Relaxed structures from a DFT study of C on Se's site in free-standing monolayer GeSe (puckered)

They can include metastable forms and reference structures, such as a clean host or a free molecule. Learned potentials proposed many of the starting structures, and made any amorphous part.

A slab (CGe50Se49, charge +2), relaxed in HSE06:
100
Lattice="18.9911 0 0 0 23.0254 0 0 0 19" pbc="T T F"
Se 17.058 3.076 7.806
Ge 15.028 4.734 8.102
Ge 11.296 4.537 8.25
Ge 3.886 4.753 8.246
Se 13.276 2.844 8.322
Se 1.994 3.065 8.264
Ge 7.564 4.523 8.28
Ge 3.858 22.985 8.324
Ge 15.248 0.148 8.439
Se 9.454 2.768 8.428
Ge 0.056 4.715 8.383
Se 1.891 7.504 8.371
Se 13.225 7.512 8.413
Se 5.747 7.572 8.422
Ge 15.192 9.158 8.415
Ge 18.917 9.189 8.368
Ge 3.833 9.261 8.439
Ge 7.652 9.287 8.424
Ge 11.342 9.265 8.392
Ge 7.608 22.987 8.402
Ge 11.433 0.068 8.47
Se 5.634 2.858 8.464
Se 17.085 7.363 8.481
Se 9.486 7.492 8.481
Ge 3.787 13.72 8.527
Ge 7.563 13.755 8.549
Ge 11.42 13.797 8.535
Ge 15.172 13.783 8.533
Ge 15.226 18.3 8.545
Ge 18.985 18.265 8.534
Ge 7.627 18.429 8.542
Ge 11.418 18.391 8.541
Se 5.706 21.207 8.52
Se 13.294 12.03 8.633
Se 9.489 12.088 8.611
Se 17.066 12.053 8.612
Ge 18.989 13.749 8.558
Ge 3.783 18.347 8.565
Se 1.86 21.219 8.593
Se 9.562 21.324 8.613
Se 17.119 21.314 8.646
Se 1.897 11.995 8.656
Se 5.668 11.95 8.654
Se 1.905 16.584 8.702
Se 13.305 16.644 8.705
Se 17.092 16.551 8.705
Se 5.71 16.698 8.696
Se 9.519 16.671 8.724
Se 13.439 21.444 8.731
Ge 0.046 22.612 9.113
C 0.11 1.142 10.01
Ge 17.529 2.241 9.989
Se 15.035 5.119 10.605
Se 3.709 0.503 10.725
Ge 1.705 2.213 10.652
Se 7.585 5.124 10.734
Se 11.361 5.078 10.721
Se 3.819 5.36 10.732
Se 7.539 0.582 10.849
Se 15.576 1.052 10.827
Ge 13.293 2.565 10.817
Ge 13.19 6.881 10.85
Ge 2.152 7.233 10.821
Se 18.927 9.676 10.849
Se 11.458 0.712 10.895
Ge 5.587 2.269 10.93
Ge 9.442 2.346 10.925
Se 18.428 4.319 10.899
Ge 17.025 6.595 10.882
Ge 9.473 6.828 10.915
Ge 5.803 6.965 10.878
Se 15.187 9.633 10.893
Se 7.632 9.732 10.932
Se 11.375 9.716 10.881
Se 3.718 9.521 10.988
Se 0.006 14.257 11.035
Se 3.819 14.299 10.987
Se 7.58 14.313 11.015
Se 11.401 14.316 11.013
Se 15.176 14.286 11.016
Se -0.001 18.903 11.006
Se 15.223 18.946 11.008
Se 3.805 18.977 11.016
Se 7.624 19.075 10.978
Se 11.455 19.074 10.984
Ge 5.704 20.793 11.014
Ge 1.833 11.356 11.096
Ge 5.709 11.364 11.085
Ge 13.303 11.394 11.078
Ge 17.042 11.41 11.052
Ge 9.531 11.489 11.069
Ge 9.53 20.811 11.085
Ge 1.903 15.994 11.166
Ge 9.5 16.041 11.175
Ge 13.303 16.035 11.173
Ge 17.091 15.981 11.179
Ge 5.689 16.054 11.154
Ge 1.912 20.62 11.166
Ge 17.108 20.605 11.194
Ge 13.364 20.745 11.177

A slab (CGe50Se49), relaxed in HSE06:
100
Lattice="18.9911 0 0 0 23.0254 0 0 0 19" pbc="T T F"
Ge 0 4.584 8.146
Ge 3.82 0.031 8.231
Ge 15.173 0.032 8.231
Ge 7.579 4.488 8.239
Ge 11.413 4.488 8.239
Ge 3.806 4.567 8.181
Ge 15.186 4.568 8.181
Ge 0.001 9.168 8.236
Ge 3.82 9.164 8.249
Ge 15.172 9.164 8.249
Ge 0 18.307 8.241
Ge 3.771 18.356 8.249
Ge 7.591 18.426 8.236
Ge 11.402 18.426 8.236
Ge 15.221 18.355 8.249
Ge 7.591 22.998 8.234
Ge 11.401 22.999 8.234
Se 5.668 2.768 8.344
Se 9.496 2.77 8.348
Se 13.324 2.768 8.344
Se 1.917 2.885 8.294
Se 17.075 2.885 8.294
Se 1.91 7.446 8.341
Se 17.082 7.447 8.341
Ge 7.619 9.14 8.257
Ge 11.373 9.141 8.258
Ge 0 13.746 8.268
Ge 3.811 13.751 8.259
Ge 7.599 13.779 8.252
Ge 11.394 13.779 8.252
Ge 15.181 13.751 8.259
Se 1.852 21.284 8.346
Se 5.675 21.261 8.295
Se 9.496 21.264 8.327
Se 13.318 21.262 8.295
Se 17.14 21.285 8.345
Se 5.717 7.435 8.373
Se 9.496 7.388 8.384
Se 13.275 7.435 8.373
Se 1.909 12.026 8.38
Se 5.717 12.034 8.387
Se 13.275 12.034 8.388
Se 17.083 12.026 8.38
Se 9.496 12.063 8.392
Se 1.901 16.595 8.375
Se 17.091 16.595 8.375
Se 5.682 16.681 8.36
Se 9.496 16.694 8.351
Se 13.311 16.68 8.36
Ge 0.002 22.708 8.872
C 0.001 1.001 10.101
Se 0 5.106 10.614
Se 3.797 5.112 10.641
Se 15.195 5.112 10.641
Se 3.718 0.456 10.66
Se 7.569 0.499 10.697
Se 11.423 0.499 10.697
Se 15.275 0.456 10.661
Ge 1.593 2.08 10.68
Ge 17.401 2.08 10.68
Se 7.583 5.061 10.69
Se 11.409 5.06 10.69
Se 0.001 9.718 10.699
Se 3.812 9.721 10.71
Se 7.615 9.725 10.712
Se 11.377 9.725 10.713
Se 15.181 9.72 10.71
Se 0.001 14.313 10.727
Se 3.815 14.333 10.713
Se 15.177 14.333 10.714
Se 7.599 14.393 10.699
Se 11.393 14.393 10.699
Se 0 18.908 10.699
Se 3.786 18.966 10.701
Se 7.579 19.004 10.682
Se 11.413 19.004 10.682
Se 15.207 18.967 10.7
Ge 5.607 2.205 10.802
Ge 9.496 2.219 10.807
Ge 13.385 2.205 10.803
Ge 1.894 6.829 10.787
Ge 5.69 6.818 10.821
Ge 9.496 6.776 10.829
Ge 13.302 6.818 10.821
Ge 17.098 6.829 10.787
Ge 1.905 11.441 10.834
Ge 5.713 11.446 10.841
Ge 13.28 11.445 10.842
Ge 17.087 11.441 10.834
Ge 9.496 11.462 10.847
Ge 1.903 16.038 10.837
Ge 17.089 16.038 10.837
Ge 5.69 16.094 10.82
Ge 9.496 16.131 10.806
Ge 13.302 16.094 10.82
Ge 5.679 20.748 10.76
Ge 9.496 20.728 10.786
Ge 13.313 20.748 10.76
Ge 1.894 20.642 10.854
Ge 17.098 20.642 10.853

A slab (CGe50Se49), relaxed in HSE06:
100
Lattice="18.9911 0 0 0 23.0254 0 0 0 19" pbc="T T F"
Ge 0.038 22.964 7.915
Se 17.018 3.121 8.103
Ge 3.812 22.88 8.126
Ge 15.29 22.862 8.08
Ge 0.015 18.322 8.237
Se 1.925 21.169 8.239
Ge 7.602 22.979 8.235
Ge 11.457 22.985 8.248
Ge 0.017 4.625 8.293
Ge 11.427 4.583 8.31
Ge 15.103 4.76 8.252
Ge 3.811 18.392 8.313
Ge 7.623 18.385 8.329
Ge 11.401 18.377 8.318
Ge 15.202 18.354 8.306
Se 5.753 21.189 8.332
Se 13.32 21.205 8.329
Se 9.521 2.865 8.431
Se 13.333 2.888 8.351
Ge 7.685 4.66 8.427
Ge 7.576 9.087 8.413
Ge 3.776 9.17 8.4
Ge 11.382 9.259 8.428
Ge 15.168 9.282 8.388
Ge 18.955 9.289 8.411
Ge 0.021 13.801 8.368
Ge 3.826 13.783 8.385
Ge 7.581 13.785 8.398
Ge 11.348 13.767 8.381
Ge 15.17 13.809 8.373
Se 1.942 16.616 8.428
Se 17.086 16.59 8.408
Se 17.165 21.156 8.357
Se 9.517 21.288 8.385
Se 5.665 3.065 8.469
Ge 3.974 4.936 8.543
Se 5.59 7.258 8.46
Se 1.852 7.537 8.527
Se 9.502 7.457 8.514
Se 13.27 7.552 8.507
Se 17.068 7.553 8.486
Se 5.712 12.042 8.54
Se 9.446 12.016 8.499
Se 1.922 12.051 8.493
Se 13.264 12.058 8.484
Se 17.087 12.089 8.484
Se 9.514 16.639 8.479
Se 13.286 16.633 8.47
Se 5.713 16.668 8.478
Se 1.369 2.483 8.756
C 0.198 1.045 9.591
Ge 17.554 2.12 10.366
Se 15.426 0.529 10.47
Se 3.794 0.378 10.584
Se 11.499 0.535 10.698
Se 7.565 0.575 10.687
Se 15.19 5.17 10.739
Se 0.028 18.914 10.672
Ge 1.862 20.729 10.704
Ge 13.505 2.222 10.773
Se 11.43 5.122 10.781
Se 18.92 5.209 10.758
Se 7.547 9.637 10.844
Se 11.366 14.331 10.834
Se 0.018 14.37 10.817
Se 3.819 14.374 10.831
Se 7.599 14.392 10.845
Se 15.181 14.368 10.829
Se 3.779 19.035 10.759
Se 7.627 18.995 10.766
Se 11.425 19.028 10.755
Se 15.222 18.955 10.754
Ge 5.713 20.747 10.816
Ge 13.353 20.741 10.803
Ge 17.137 20.67 10.806
Ge 5.585 2.218 10.871
Ge 9.553 2.237 10.863
Se 7.622 5.132 10.902
Ge 13.309 6.876 10.948
Ge 17.049 6.931 10.931
Se 3.799 9.732 10.852
Se 11.371 9.785 10.887
Se 15.179 9.825 10.85
Se 18.969 9.82 10.87
Ge 13.277 11.548 10.949
Ge 1.92 16.116 10.895
Ge 5.704 16.124 10.934
Ge 9.5 16.111 10.937
Ge 13.269 16.081 10.926
Ge 17.1 16.108 10.876
Ge 9.517 20.741 10.852
Se 3.721 5.165 10.975
Ge 5.694 6.846 10.979
Ge 1.789 6.94 10.98
Ge 9.552 6.855 10.977
Ge 5.699 11.439 10.984
Ge 9.436 11.442 10.952
Ge 1.911 11.508 10.951
Ge 17.07 11.566 10.95
Ge 1.474 1.496 11.085

A slab (CGe50Se49, charge -1, net moment 1 μB), relaxed in HSE06:
100
Lattice="18.9911 0 0 0 23.0254 0 0 0 19" pbc="T T F"
Ge 0 4.551 8.1
Ge 3.792 22.878 8.082
Ge 7.589 22.907 8.138
Ge 11.403 22.907 8.139
Ge 15.2 22.877 8.082
Se 1.907 2.866 8.238
Se 17.084 2.867 8.239
Ge 7.573 4.502 8.188
Ge 11.419 4.502 8.188
Ge 3.785 4.553 8.159
Ge 15.207 4.553 8.159
Ge 0 18.34 8.235
Se 5.718 21.143 8.225
Se 13.274 21.143 8.225
Se 1.865 21.185 8.242
Se 17.126 21.185 8.243
Se 5.67 2.786 8.261
Se 9.496 2.787 8.263
Se 13.322 2.786 8.261
Ge 0 9.184 8.292
Ge 3.807 9.186 8.307
Ge 7.608 9.174 8.32
Ge 11.384 9.174 8.32
Ge 15.184 9.186 8.307
Ge 0 13.784 8.347
Ge 3.805 13.782 8.348
Ge 15.186 13.782 8.349
Ge 3.781 18.38 8.287
Ge 7.598 18.353 8.274
Ge 11.393 18.353 8.275
Ge 15.21 18.38 8.288
Se 9.496 21.189 8.282
Ge 0 22.973 8.278
Se 9.496 7.432 8.411
Se 1.906 7.465 8.376
Se 5.708 7.461 8.401
Se 13.284 7.461 8.402
Se 17.086 7.465 8.376
Ge 7.594 13.801 8.365
Ge 11.398 13.801 8.365
Se 1.909 16.613 8.403
Se 5.68 16.646 8.426
Se 9.496 16.604 8.413
Se 13.312 16.646 8.427
Se 17.083 16.613 8.403
Se 1.902 12.055 8.456
Se 5.706 12.053 8.47
Se 9.496 12.08 8.476
Se 13.286 12.054 8.47
Se 17.09 12.056 8.456
C 0 0.823 9.986
Se 3.747 0.38 10.504
Se 15.245 0.38 10.504
Se 7.574 0.476 10.584
Se 11.418 0.476 10.585
Ge 1.532 1.92 10.611
Ge 17.46 1.919 10.611
Se 0 5.057 10.582
Se 3.791 5.071 10.628
Se 15.201 5.071 10.629
Ge 5.586 2.143 10.696
Ge 13.406 2.143 10.697
Ge 9.496 2.188 10.706
Se 7.583 5.04 10.65
Se 11.409 5.04 10.651
Se 0 18.959 10.66
Se 3.77 19.019 10.72
Se 7.591 18.974 10.702
Se 11.401 18.974 10.702
Se 15.221 19.018 10.72
Ge 5.681 20.744 10.711
Ge 13.311 20.743 10.711
Ge 1.857 20.754 10.708
Ge 17.135 20.754 10.708
Ge 9.496 6.747 10.834
Ge 1.882 6.774 10.804
Ge 5.681 6.774 10.83
Ge 13.311 6.774 10.83
Ge 17.11 6.774 10.805
Se 0 9.721 10.757
Se 3.8 9.721 10.77
Se 7.605 9.728 10.779
Se 11.386 9.728 10.779
Se 15.192 9.721 10.771
Se 0 14.367 10.794
Se 3.798 14.366 10.795
Se 7.589 14.383 10.812
Se 11.402 14.383 10.812
Se 15.194 14.366 10.796
Ge 9.496 20.697 10.757
Ge 1.898 11.447 10.9
Ge 5.7 11.448 10.912
Ge 13.292 11.448 10.912
Ge 17.093 11.447 10.9
Ge 9.496 11.461 10.918
Ge 1.899 16.105 10.864
Ge 5.686 16.113 10.885
Ge 9.496 16.12 10.876
Ge 13.305 16.113 10.886
Ge 17.093 16.105 10.865

A slab (CGe50Se49, charge -1, net moment 1 μB), relaxed in HSE06:
100
Lattice="18.9911 0 0 0 23.0254 0 0 0 19" pbc="T T F"
Ge 0 4.574 8.12
Ge 3.791 22.908 8.096
Ge 7.588 22.936 8.15
Ge 11.403 22.937 8.15
Ge 15.2 22.909 8.097
Ge 7.572 4.529 8.203
Ge 11.42 4.528 8.203
Ge 3.783 4.577 8.176
Ge 15.209 4.576 8.176
Ge 0 18.369 8.231
Se 1.865 21.214 8.248
Se 5.717 21.173 8.231
Se 13.274 21.173 8.231
Se 17.126 21.215 8.249
Se 5.669 2.813 8.279
Se 9.496 2.815 8.28
Se 13.323 2.812 8.279
Se 1.907 2.89 8.263
Se 17.086 2.889 8.261
Ge 0 9.207 8.29
Ge 3.807 9.209 8.303
Ge 7.608 9.196 8.314
Ge 11.384 9.196 8.314
Ge 15.185 9.209 8.303
Ge 0 13.809 8.331
Ge 3.805 13.806 8.332
Ge 7.594 13.825 8.347
Ge 11.398 13.825 8.347
Ge 15.186 13.806 8.332
Ge 3.78 18.408 8.282
Ge 7.597 18.383 8.267
Ge 11.393 18.383 8.267
Ge 15.21 18.408 8.282
Se 9.495 21.218 8.288
Ge 0 23.001 8.297
Se 1.906 7.489 8.38
Se 5.707 7.484 8.404
Se 9.496 7.454 8.413
Se 13.285 7.483 8.404
Se 17.086 7.488 8.38
Se 1.901 12.079 8.442
Se 17.09 12.079 8.442
Se 1.908 16.642 8.393
Se 9.495 16.633 8.398
Se 17.083 16.642 8.393
Se 5.679 16.674 8.414
Se 13.312 16.674 8.414
Se 5.706 12.078 8.454
Se 9.496 12.104 8.46
Se 13.286 12.078 8.454
C 0 0.841 10.008
Se 3.747 0.401 10.52
Se 15.244 0.402 10.521
Se 7.574 0.499 10.598
Se 11.417 0.499 10.598
Ge 1.531 1.938 10.635
Ge 17.461 1.939 10.634
Se 0 5.092 10.599
Se 3.791 5.104 10.643
Se 15.201 5.104 10.643
Ge 5.586 2.166 10.713
Ge 9.495 2.212 10.722
Ge 13.405 2.166 10.713
Se 7.583 5.072 10.664
Se 11.409 5.072 10.664
Se 0 18.98 10.658
Se 3.77 19.039 10.717
Se 7.59 18.993 10.698
Se 11.4 18.993 10.698
Se 15.22 19.039 10.717
Ge 1.856 20.774 10.712
Ge 5.681 20.763 10.715
Ge 13.31 20.763 10.715
Ge 17.135 20.774 10.713
Ge 1.883 6.809 10.812
Ge 5.681 6.809 10.836
Ge 9.496 6.781 10.839
Ge 13.311 6.808 10.836
Ge 17.109 6.809 10.812
Se 0 9.754 10.752
Se 3.8 9.755 10.764
Se 7.606 9.76 10.77
Se 11.386 9.76 10.77
Se 15.191 9.754 10.764
Se 0 14.39 10.779
Se 3.798 14.39 10.779
Se 7.589 14.408 10.794
Se 11.402 14.408 10.794
Se 15.193 14.389 10.779
Ge 9.495 20.715 10.76
Ge 1.899 11.48 10.888
Ge 5.701 11.481 10.898
Ge 9.496 11.493 10.904
Ge 13.291 11.481 10.898
Ge 17.093 11.48 10.888
Ge 1.898 16.128 10.853
Ge 5.686 16.137 10.871
Ge 9.496 16.146 10.859
Ge 13.305 16.137 10.872
Ge 17.093 16.128 10.853

A slab (CGe50Se49), relaxed in HSE06:
100
Lattice="18.9911 0 0 0 23.0254 0 0 0 19" pbc="T T F"
Ge 0.002 4.604 8.15
Ge 7.592 0 8.23
Ge 11.402 0 8.23
Ge 3.818 0.059 8.23
Ge 15.175 0.062 8.233
Ge 7.58 4.514 8.236
Ge 11.415 4.514 8.237
Ge 3.804 4.589 8.179
Ge 15.191 4.586 8.18
Ge 0.001 9.192 8.225
Ge 3.821 9.188 8.238
Ge 7.62 9.164 8.245
Ge 11.374 9.163 8.245
Ge 15.173 9.187 8.237
Ge 3.812 13.779 8.243
Ge 7.599 13.806 8.233
Ge 11.394 13.806 8.233
Ge 15.182 13.779 8.242
Ge 0.001 18.336 8.235
Ge 3.77 18.386 8.242
Ge 15.222 18.384 8.24
Ge 7.59 18.456 8.228
Ge 11.403 18.456 8.228
Se 5.668 2.792 8.341
Se 9.497 2.795 8.343
Se 13.326 2.79 8.342
Se 1.916 2.904 8.298
Se 17.079 2.901 8.297
Se 1.911 7.471 8.334
Se 17.083 7.47 8.335
Ge 0.001 13.774 8.253
Se 5.681 16.711 8.349
Se 9.496 16.725 8.338
Se 13.312 16.71 8.349
Se 1.849 21.313 8.343
Se 5.674 21.29 8.292
Se 9.497 21.29 8.323
Se 13.319 21.291 8.291
Se 17.144 21.315 8.343
Se 9.497 7.411 8.376
Se 5.718 7.459 8.365
Se 13.276 7.458 8.364
Se 1.909 12.053 8.363
Se 5.717 12.061 8.37
Se 9.497 12.09 8.374
Se 13.276 12.062 8.369
Se 17.084 12.054 8.362
Se 1.901 16.625 8.366
Se 17.092 16.624 8.365
Ge 0.001 22.733 8.885
C 0.002 1.02 10.121
Se 0.001 5.134 10.616
Se 3.797 5.139 10.639
Se 15.197 5.137 10.639
Se 3.718 0.479 10.66
Se 7.569 0.524 10.693
Se 11.424 0.523 10.693
Se 15.275 0.479 10.664
Ge 1.595 2.102 10.688
Ge 17.4 2.103 10.688
Se 7.583 5.086 10.686
Se 11.41 5.086 10.687
Se 0.001 9.748 10.687
Se 3.813 9.75 10.697
Se 7.616 9.755 10.698
Se 11.378 9.754 10.698
Se 15.181 9.75 10.696
Se 0.001 14.339 10.713
Se 3.816 14.359 10.698
Se 7.6 14.419 10.681
Se 11.393 14.418 10.681
Se 15.177 14.358 10.698
Se 0.001 18.935 10.694
Se 3.785 18.994 10.694
Se 7.58 19.028 10.675
Se 11.414 19.028 10.674
Se 15.208 18.994 10.691
Ge 5.607 2.229 10.799
Ge 9.497 2.243 10.802
Ge 13.386 2.228 10.801
Ge 5.691 6.844 10.814
Ge 9.497 6.802 10.822
Ge 13.304 6.843 10.813
Ge 1.896 6.858 10.782
Ge 17.098 6.857 10.783
Ge 1.905 11.471 10.818
Ge 5.713 11.475 10.825
Ge 9.497 11.492 10.829
Ge 13.28 11.476 10.824
Ge 17.088 11.471 10.817
Ge 1.904 16.064 10.826
Ge 5.691 16.12 10.808
Ge 13.302 16.119 10.808
Ge 17.089 16.064 10.826
Ge 9.497 16.157 10.791
Ge 5.68 20.774 10.756
Ge 9.497 20.752 10.781
Ge 13.314 20.774 10.755
Ge 1.893 20.67 10.85
Ge 17.099 20.67 10.85

A slab (CGe50Se49, charge -2), relaxed in HSE06:
100
Lattice="18.9911 0 0 0 23.0254 0 0 0 19" pbc="T T F"
Ge 0.001 4.5 8.118
Ge 3.784 22.84 8.083
Ge 15.208 22.84 8.083
Ge 7.597 22.899 8.137
Ge 11.395 22.899 8.137
Se 1.906 2.842 8.2
Se 17.086 2.842 8.2
Ge 3.74 4.526 8.154
Ge 7.554 4.511 8.2
Ge 11.438 4.511 8.199
Ge 15.252 4.527 8.154
Ge 0.001 18.427 8.243
Se 1.899 21.149 8.189
Se 5.755 21.126 8.211
Se 13.238 21.126 8.211
Se 17.093 21.15 8.19
Ge 0 0.118 8.291
Se 5.662 2.791 8.262
Se 9.496 2.816 8.265
Se 13.33 2.791 8.262
Ge 0.001 9.192 8.303
Ge 3.789 9.198 8.322
Ge 7.597 9.192 8.338
Ge 11.396 9.192 8.339
Ge 15.204 9.198 8.322
Ge 0.001 13.829 8.345
Ge 7.603 18.34 8.276
Ge 11.39 18.34 8.276
Ge 3.779 18.457 8.296
Ge 15.213 18.457 8.297
Se 9.496 21.184 8.287
Se 1.899 7.478 8.391
Se 5.697 7.483 8.419
Se 9.496 7.459 8.43
Se 13.296 7.483 8.419
Se 17.094 7.479 8.391
Ge 3.798 13.821 8.353
Ge 7.588 13.833 8.382
Ge 11.405 13.833 8.382
Ge 15.194 13.821 8.353
Se 9.496 16.576 8.403
Se 1.91 16.682 8.382
Se 5.681 16.658 8.414
Se 13.311 16.658 8.414
Se 17.082 16.682 8.382
Se 1.894 12.095 8.461
Se 5.694 12.085 8.474
Se 9.496 12.108 8.48
Se 13.299 12.085 8.474
Se 17.098 12.095 8.461
C 0.001 0.623 10.147
Se 3.771 0.332 10.515
Se 15.222 0.332 10.515
Se 7.581 0.488 10.578
Se 11.41 0.488 10.578
Se 0.001 5.048 10.638
Se 3.776 5.073 10.643
Se 15.216 5.073 10.643
Ge 1.847 20.833 10.65
Ge 1.454 1.771 10.706
Ge 17.538 1.773 10.705
Ge 5.566 2.125 10.69
Ge 13.425 2.125 10.69
Ge 9.496 2.198 10.702
Se 7.576 5.057 10.661
Se 11.416 5.057 10.661
Se 0.001 19.012 10.661
Se 7.602 18.951 10.703
Se 11.391 18.951 10.703
Se 3.776 19.052 10.726
Se 15.216 19.052 10.727
Ge 5.691 20.747 10.697
Ge 13.301 20.747 10.697
Ge 17.145 20.832 10.651
Ge 1.863 6.762 10.826
Ge 5.653 6.774 10.843
Ge 9.496 6.757 10.845
Ge 13.339 6.774 10.843
Ge 17.129 6.762 10.827
Se 0.001 9.755 10.767
Se 3.788 9.757 10.782
Se 7.599 9.764 10.79
Se 11.394 9.765 10.79
Se 15.204 9.757 10.782
Se 0.001 14.436 10.781
Se 3.785 14.414 10.792
Se 7.581 14.397 10.827
Se 11.411 14.397 10.827
Se 15.208 14.414 10.792
Ge 1.898 16.177 10.836
Ge 17.094 16.177 10.835
Ge 9.496 20.671 10.758
Ge 1.89 11.483 10.903
Ge 5.688 11.484 10.912
Ge 9.496 11.496 10.917
Ge 13.305 11.484 10.912
Ge 17.102 11.483 10.902
Ge 9.496 16.132 10.866
Ge 13.307 16.15 10.866
Ge 5.686 16.15 10.866

A slab (CGe50Se49, charge -2), relaxed in HSE06:
100
Lattice="18.9911 0 0 0 23.0254 0 0 0 19" pbc="T T F"
Ge 0 4.521 8.102
Ge 3.74 4.545 8.146
Ge 15.251 4.547 8.144
Ge 3.784 22.859 8.07
Ge 7.597 22.916 8.123
Ge 11.395 22.916 8.122
Ge 15.208 22.859 8.069
Se 5.663 2.81 8.247
Se 13.329 2.811 8.246
Se 1.906 2.86 8.173
Se 17.085 2.862 8.172
Ge 7.553 4.533 8.192
Ge 11.438 4.533 8.192
Ge 0 18.443 8.241
Se 5.754 21.143 8.199
Se 13.237 21.143 8.199
Se 1.9 21.167 8.177
Se 17.091 21.167 8.175
Ge 0.001 0.138 8.267
Se 9.496 2.838 8.251
Ge 0.001 9.211 8.314
Ge 3.788 9.218 8.335
Ge 15.204 9.218 8.334
Ge 7.602 18.354 8.273
Ge 11.389 18.354 8.273
Ge 3.779 18.472 8.295
Ge 15.213 18.472 8.294
Se 9.496 21.199 8.276
Se 1.899 7.497 8.397
Se 5.696 7.502 8.428
Se 9.496 7.479 8.438
Se 13.296 7.503 8.427
Se 17.093 7.497 8.396
Ge 7.596 9.212 8.352
Ge 11.395 9.213 8.351
Ge 0 13.845 8.356
Ge 3.798 13.837 8.365
Ge 7.587 13.849 8.394
Ge 11.404 13.849 8.394
Ge 15.194 13.837 8.364
Se 9.496 16.591 8.406
Se 1.91 16.698 8.386
Se 5.68 16.673 8.418
Se 13.312 16.673 8.417
Se 17.083 16.698 8.386
Se 1.894 12.111 8.476
Se 5.693 12.101 8.489
Se 9.496 12.125 8.495
Se 13.299 12.101 8.488
Se 17.098 12.111 8.475
C 0 0.65 10.12
Se 3.769 0.354 10.501
Se 15.224 0.355 10.5
Se 7.582 0.506 10.563
Se 11.41 0.506 10.563
Se 0 5.051 10.627
Se 3.773 5.077 10.638
Se 15.218 5.078 10.637
Ge 1.847 20.86 10.639
Ge 17.145 20.86 10.637
Ge 1.453 1.799 10.68
Ge 17.538 1.799 10.68
Ge 5.568 2.144 10.675
Ge 13.424 2.144 10.674
Ge 9.496 2.216 10.686
Se 7.575 5.067 10.657
Se 11.417 5.067 10.657
Se 0 19.038 10.656
Se 7.6 18.974 10.698
Se 11.391 18.974 10.697
Se 3.775 19.079 10.722
Se 15.217 19.078 10.721
Ge 9.496 20.693 10.748
Ge 5.691 20.773 10.687
Ge 13.301 20.772 10.687
Ge 1.861 6.765 10.828
Ge 5.65 6.779 10.847
Ge 9.496 6.765 10.849
Ge 13.341 6.78 10.847
Ge 17.13 6.766 10.828
Se 0 9.769 10.78
Se 3.788 9.772 10.796
Se 7.598 9.779 10.804
Se 11.393 9.78 10.804
Se 15.204 9.772 10.795
Se 3.784 14.437 10.802
Se 7.581 14.419 10.837
Se 11.411 14.419 10.837
Se 15.208 14.436 10.801
Se 0 14.459 10.791
Ge 1.898 16.201 10.841
Ge 17.094 16.201 10.84
Ge 1.89 11.498 10.917
Ge 5.687 11.499 10.927
Ge 9.496 11.512 10.931
Ge 13.305 11.499 10.926
Ge 17.102 11.498 10.917
Ge 5.685 16.172 10.872
Ge 9.496 16.154 10.871
Ge 13.307 16.172 10.871

A slab (CGe50Se49, charge +2), relaxed in r2SCAN+rVV10:
100
Lattice="18.8253 0 0 0 23.1651 0 0 0 19" pbc="T T F"
Se 16.913 3.102 7.796
Ge 14.898 4.762 8.089
Se 1.985 3.064 8.231
Ge 11.209 4.579 8.236
Ge 3.861 4.762 8.189
Se 13.163 2.881 8.327
Ge 7.517 4.569 8.255
Ge 0.074 4.743 8.346
Se 1.86 7.564 8.316
Ge 18.739 9.257 8.324
Ge 3.836 23.123 8.299
Ge 15.117 0.151 8.435
Se 9.383 2.814 8.429
Se 5.606 2.898 8.437
Se 5.689 7.627 8.411
Se 13.113 7.577 8.429
Ge 15.064 9.219 8.402
Ge 3.788 9.315 8.414
Ge 7.579 9.348 8.42
Ge 11.247 9.332 8.394
Ge 7.546 23.126 8.385
Ge 11.336 0.065 8.458
Se 16.939 7.425 8.462
Se 9.402 7.563 8.487
Ge 3.755 13.822 8.535
Ge 15.034 13.89 8.542
Ge 18.82 18.406 8.538
Se 5.667 21.349 8.532
Se 9.399 12.183 8.647
Se 16.913 12.164 8.629
Ge 7.485 13.847 8.572
Ge 0 13.854 8.562
Ge 11.315 13.892 8.554
Ge 15.093 18.444 8.561
Ge 3.748 18.482 8.573
Ge 7.566 18.545 8.552
Ge 11.32 18.52 8.558
Se 1.856 21.382 8.587
Se 9.482 21.466 8.627
Se 16.966 21.472 8.644
Se 5.608 12.046 8.687
Se 1.879 12.1 8.672
Se 13.177 12.132 8.659
Se 1.888 16.725 8.724
Se 16.943 16.696 8.73
Se 5.66 16.827 8.719
Se 13.189 16.78 8.737
Se 13.32 21.584 8.726
Se 9.44 16.793 8.752
Ge 0.051 22.809 9.075
C 0.126 1.181 10.02
Ge 17.383 2.289 9.993
Ge 1.734 2.243 10.63
Se 14.926 5.159 10.594
Se 3.697 0.545 10.697
Se 11.261 5.141 10.706
Se 7.513 5.178 10.71
Se 3.752 5.381 10.672
Se 7.48 0.62 10.828
Se 15.429 1.065 10.826
Ge 13.191 2.575 10.824
Ge 2.064 7.219 10.757
Se 18.756 9.746 10.813
Se 11.367 0.728 10.882
Ge 5.553 2.314 10.908
Ge 9.37 2.37 10.925
Se 18.321 4.4 10.862
Ge 16.911 6.642 10.863
Ge 9.39 6.882 10.92
Ge 13.09 6.918 10.862
Ge 5.73 6.994 10.861
Se 15.06 9.708 10.88
Se 7.545 9.794 10.931
Se 11.273 9.792 10.885
Se 3.656 9.559 10.963
Se 0.006 14.379 11.038
Se 3.781 14.417 10.995
Se 7.508 14.43 11.033
Se 11.303 14.427 11.03
Se 15.046 14.407 11.025
Se 0.003 19.072 11.005
Se 3.77 19.134 11.02
Se 15.096 19.109 11.02
Se 7.561 19.208 10.988
Se 11.357 19.224 11
Ge 5.658 20.926 11.031
Ge 1.818 11.412 11.103
Ge 5.613 11.402 11.108
Ge 13.191 11.466 11.098
Ge 16.897 11.481 11.06
Ge 9.432 11.552 11.099
Ge 9.448 20.95 11.103
Ge 1.886 16.115 11.187
Ge 16.945 16.104 11.201
Ge 5.635 16.172 11.178
Ge 9.416 16.153 11.204
Ge 13.186 16.151 11.203
Ge 1.889 20.794 11.165
Ge 16.965 20.781 11.194
Ge 13.255 20.904 11.181
